Relaxed structures: HfNb11

One point defect at a time was put into HfNb11: Hf-on-Nb antisite (site 2 of 5); Nb vacancy (site 3 of 5); Nb vacancy (site 5 of 5). The perfect cell has 36 atoms. Its lattice was held, and the atoms relaxed.

HfNb11 (C2/m), relaxed in r2SCAN:
{"group": "C2/m", "cell": {"a": 4.697, "b": 14.096, "c": 6.653, "beta": 90.0}, "sites": [["Hf", "2a", 0, 0, 0], ["Nb", "2c", 0, 0, 0.5], ["Nb", "4g", 0, 0.3358, 0], ["Nb", "4h", 0, 0.3335, 0.5], ["Nb", "4i", 0.0007, 0.5, 0.2632], ["Nb", "8j", 0.0001, 0.1721, 0.7485]]}

HfNb11 (C2/m), relaxed in PBEsol:
{"group": "C2/m", "cell": {"a": 4.669, "b": 13.925, "c": 6.572, "beta": 90.0}, "sites": [["Hf", "2a", 0, 0, 0], ["Nb", "2c", 0, 0, 0.5], ["Nb", "4g", 0, 0.3349, 0], ["Nb", "4h", 0, 0.3335, 0.5], ["Nb", "4i", 0.0005, 0.5, 0.7398], ["Nb", "8j", 0.0002, 0.1713, 0.252]]}

A neutral Hf-on-Nb antisite (site 2 of 5) in HfNb11 (C2/m), 36-atom cell, relaxed in r2SCAN:
36
Lattice="-4.697 0 6.6532 2.3485 -7.0478 6.6532 2.3485 7.0478 6.6532" pbc="T T T"
Nb 0 0.003 3.327
Nb -2.331 0.107 4.829
Nb 0.064 -2.437 4.953
Nb -0.006 2.403 5.005
Hf -2.349 -2.284 6.653
Hf -0.039 -0.033 6.674
Nb -2.348 2.343 6.653
Nb 2.354 -4.644 8.301
Nb 0.001 2.408 8.323
Nb 0.059 -2.446 8.395
Nb 2.341 0.006 8.386
Nb 2.284 4.611 8.353
Nb -2.366 0.107 8.478
Nb 0.006 -4.689 9.98
Nb -2.351 -2.349 9.971
Nb 2.349 -2.339 9.98
Nb 0.011 -0.004 10.004
Nb 2.348 2.34 9.98
Nb -2.354 2.359 9.98
Nb 0.002 4.698 9.989
Nb -2.35 -4.639 11.637
Nb -2.363 -0.021 11.587
Nb 2.356 0.006 11.573
Nb 0.007 2.386 11.58
Nb -2.408 4.602 11.565
Nb -0.01 -2.409 11.667
Nb -2.344 -2.329 13.312
Nb 2.344 -2.329 13.301
Hf 0 0.033 13.306
Nb -2.329 2.311 13.306
Nb 2.329 2.311 13.307
Hf -2.31 7.014 13.286
Nb 0.01 -2.409 14.946
Nb 2.363 -0.021 15.026
Nb -0.007 2.386 15.033
Nb -0.011 -0.004 16.609

A neutral Hf-on-Nb antisite (site 2 of 5) in HfNb11 (C2/m), 36-atom cell, relaxed in PBEsol:
36
Lattice="-4.6689 0 6.5717 2.3344 -6.9626 6.5717 2.3344 6.9626 6.5717" pbc="T T T"
Nb 0 0.003 3.286
Nb -2.327 0.086 4.798
Nb 0.054 -2.395 4.893
Nb -0.002 2.37 4.936
Hf -2.334 -2.271 6.572
Hf -4.638 -0.023 6.561
Hf -0.031 -0.023 6.583
Nb -2.334 2.318 6.572
Nb 2.337 -4.593 8.207
Nb 0.002 2.376 8.222
Nb 0.047 -2.397 8.281
Nb 2.325 0.002 8.269
Nb -2.342 0.086 8.345
Nb 2.28 4.568 8.25
Nb -2.337 -2.32 9.848
Nb 0.003 -4.636 9.857
Nb 2.334 -2.316 9.858
Nb 0.009 -0.004 9.877
Nb -2.338 2.327 9.858
Nb 2.334 2.312 9.858
Nb 0.003 4.643 9.867
Nb 2.344 0.002 11.446
Nb 0.004 2.346 11.442
Nb -2.381 4.565 11.434
Nb -2.336 -4.587 11.493
Nb -0.01 -2.377 11.512
Nb -2.345 -0.01 11.458
Nb -2.332 -2.308 13.148
Nb 2.332 -2.308 13.139
Hf 0 0.02 13.143
Nb -2.317 2.295 13.143
Nb 2.317 2.295 13.143
Nb 0.01 -2.377 14.775
Nb 2.345 -0.01 14.828
Nb -0.004 2.346 14.845
Nb -0.009 -0.004 16.409

A neutral Nb vacancy (site 3 of 5) in HfNb11 (C2/m), 36-atom cell, relaxed in r2SCAN:
35
Lattice="-4.697 0 6.6532 2.3485 -7.0478 6.6532 2.3485 7.0478 6.6532" pbc="T T T"
Nb -0.061 0.043 3.333
Nb 0.142 -2.421 4.922
Nb -2.362 -0.004 4.931
Nb 0.009 2.441 5.007
Nb -2.361 2.328 6.641
Nb 2.349 -2.329 6.745
Hf -4.653 0.012 6.679
Hf 0 -0.019 6.653
Nb 2.361 -4.619 8.314
Nb -0.009 2.441 8.299
Nb -0.142 -2.421 8.384
Nb 2.362 -0.004 8.375
Nb 2.482 4.646 8.418
Nb -2.335 -0.17 8.506
Nb 0.047 -4.74 9.976
Nb 2.326 -2.336 10.004
Nb 0.061 0.043 9.974
Nb -2.348 2.333 9.98
Nb 2.302 2.307 9.984
Nb 0.023 4.712 9.956
Nb -0.134 -2.402 11.542
Nb -2.362 -0.17 11.453
Nb -2.344 -4.523 11.556
Nb 2.377 -0.015 11.624
Nb -0.012 2.428 11.646
Nb -2.36 4.637 11.654
Nb 0 4.719 13.214
Nb 2.349 -2.31 13.306
Hf -0.044 0.012 13.281
Nb -2.336 2.328 13.318
Nb 2.349 2.338 13.306
Nb 0.012 -2.411 14.959
Nb 2.32 -0.015 14.989
Nb -0.004 2.525 15.057
Nb 0 0.009 16.633

A neutral Nb vacancy (site 3 of 5) in HfNb11 (C2/m), 36-atom cell, relaxed in PBEsol:
35
Lattice="-4.6689 0 6.5717 2.3344 -6.9626 6.5717 2.3344 6.9626 6.5717" pbc="T T T"
Nb -0.056 0.036 3.288
Nb 0.114 -2.387 4.872
Nb -2.349 -0.002 4.892
Nb 0.01 2.399 4.938
Nb 2.334 -2.308 6.642
Hf -4.636 0.01 6.593
Hf 0 -0.021 6.572
Nb 2.348 -4.575 8.205
Nb -0.01 2.399 8.205
Nb -0.114 -2.387 8.272
Nb 2.349 -0.002 8.251
Nb 2.447 4.589 8.303
Nb -2.322 -0.148 8.387
Nb 0.018 4.653 9.844
Nb 0.046 -4.675 9.851
Nb 2.316 -2.31 9.871
Nb 0.056 0.036 9.856
Nb -2.334 2.304 9.858
Nb 2.289 2.287 9.864
Nb -2.347 -0.148 11.328
Nb -2.332 -4.477 11.417
Nb -0.112 -2.374 11.412
Nb 2.359 -0.009 11.48
Nb -0.014 2.388 11.51
Nb -2.346 4.585 11.508
Nb -0.009 -4.657 13.13
Nb 2.334 -2.291 13.143
Hf -0.032 0.01 13.122
Nb 2.334 2.315 13.143
Nb 0 4.655 13.073
Nb -2.325 2.305 13.156
Nb 0.011 -2.377 14.779
Nb 2.31 -0.009 14.807
Nb -0.002 2.486 14.87
Nb 0 0.015 16.429

A neutral Nb vacancy (site 5 of 5) in HfNb11 (C2/m), 36-atom cell, relaxed in r2SCAN:
35
Lattice="-4.697 0 6.6532 2.3485 -7.0478 6.6532 2.3485 7.0478 6.6532" pbc="T T T"
Nb 0.033 -0.01 3.35
Nb -2.336 0.011 4.818
Nb 0.012 -2.449 4.953
Nb -0.028 2.423 4.966
Nb 2.343 -2.319 6.649
Hf -4.624 -0.014 6.589
Hf -0.064 -0.005 6.611
Nb 2.342 -4.652 8.336
Nb 0.026 -2.409 8.33
Nb -0.014 2.396 8.321
Nb 2.326 4.642 8.302
Nb 2.273 -0.078 8.423
Nb -2.354 -0.047 8.43
Nb -0.081 -4.73 9.875
Nb -2.335 -2.418 9.947
Nb 2.477 2.308 9.918
Nb 2.334 -2.353 10.011
Nb -0.035 0.009 10.028
Nb -2.38 2.357 9.994
Nb 0.006 4.676 9.966
Nb -0.001 2.422 11.529
Nb 2.301 0.046 11.617
Nb -2.322 4.624 11.624
Nb -2.305 -4.631 11.663
Nb -0.03 -2.332 11.669
Nb -2.316 0.051 11.651
Nb -0.001 -4.706 13.275
Nb 2.336 -2.353 13.283
Nb -2.328 2.329 13.348
Nb 2.323 2.332 13.297
Nb 0.011 4.605 13.347
Hf -0.006 0.315 13.55
Nb -0.013 -2.353 14.975
Nb 2.428 -0.127 14.995
Nb -0.001 0.028 16.632

A neutral Nb vacancy (site 5 of 5) in HfNb11 (C2/m), 36-atom cell, relaxed in PBEsol:
35
Lattice="-4.6689 0 6.5717 2.3344 -6.9626 6.5717 2.3344 6.9626 6.5717" pbc="T T T"
Nb 0.028 -0.009 3.301
Nb -2.324 -0.005 4.808
Nb 0.02 -2.408 4.89
Nb -0.036 2.38 4.898
Hf -0.046 -0.005 6.538
Nb 2.337 2.308 6.594
Nb 2.327 -4.6 8.222
Nb 0.026 -2.378 8.233
Nb -0.01 2.367 8.222
Nb 2.318 4.586 8.205
Nb 2.264 -0.057 8.305
Nb -2.337 -0.042 8.294
Nb -0.084 -4.678 9.767
Nb -2.318 -2.378 9.821
Nb 2.453 2.285 9.791
Nb 2.314 -2.326 9.88
Nb -0.031 0.013 9.908
Nb -2.364 2.323 9.86
Nb 0.007 4.622 9.858
Nb 0.006 2.391 11.404
Nb -2.296 -4.592 11.5
Nb -0.026 -2.303 11.522
Nb -2.306 0.044 11.504
Nb 2.296 0.034 11.479
Nb -2.323 4.571 11.484
Nb -0.001 -4.649 13.111
Nb -2.331 -2.295 13.13
Nb 2.316 -2.321 13.128
Nb 2.331 2.312 13.123
Hf -2.282 6.942 13.091
Nb 0.014 4.538 13.193
Hf -0.001 0.318 13.389
Nb -0.012 -2.328 14.791
Nb 2.408 -0.097 14.82
Nb -0.003 0.011 16.436
